Relaxed structures from a DFT study of gaseous GaCl2Br; name: bromodichlorogallium

They can include metastable forms and fragments. An ion may have rearranged or come apart. Learned potentials proposed many of the starting structures.

The neutral form of GaCl2Br (1 Br, 2 Cl and 1 Ga atoms, singlet), relaxed in ωB97X-D3(BJ):
4
pbc="F F F"
Ga 0.009 0.011 -0.025
Cl 0.569 -1.271 -1.605
Cl -0.018 2.096 -0.344
Br -0.559 -0.836 1.974

The cation of GaCl2Br (1 Br, 2 Cl and 1 Ga atoms, charge +1, doublet), relaxed in ωB97X-D3(BJ):
4
pbc="F F F"
Ga 0.046 0.323 -0.138
Cl 0.501 -1.514 -1.1
Cl 0.065 2.356 -0.315
Br -0.612 -1.166 1.554

The anion of GaCl2Br (1 Br, 2 Cl and 1 Ga atoms, charge -1, doublet), relaxed in ωB97X-D3(BJ):
4
pbc="F F F"
Ga -0.592 -0.019 -0.219
Cl 0.753 -1.234 -1.551
Cl 0.166 2.099 -0.255
Br -0.328 -0.845 2.025
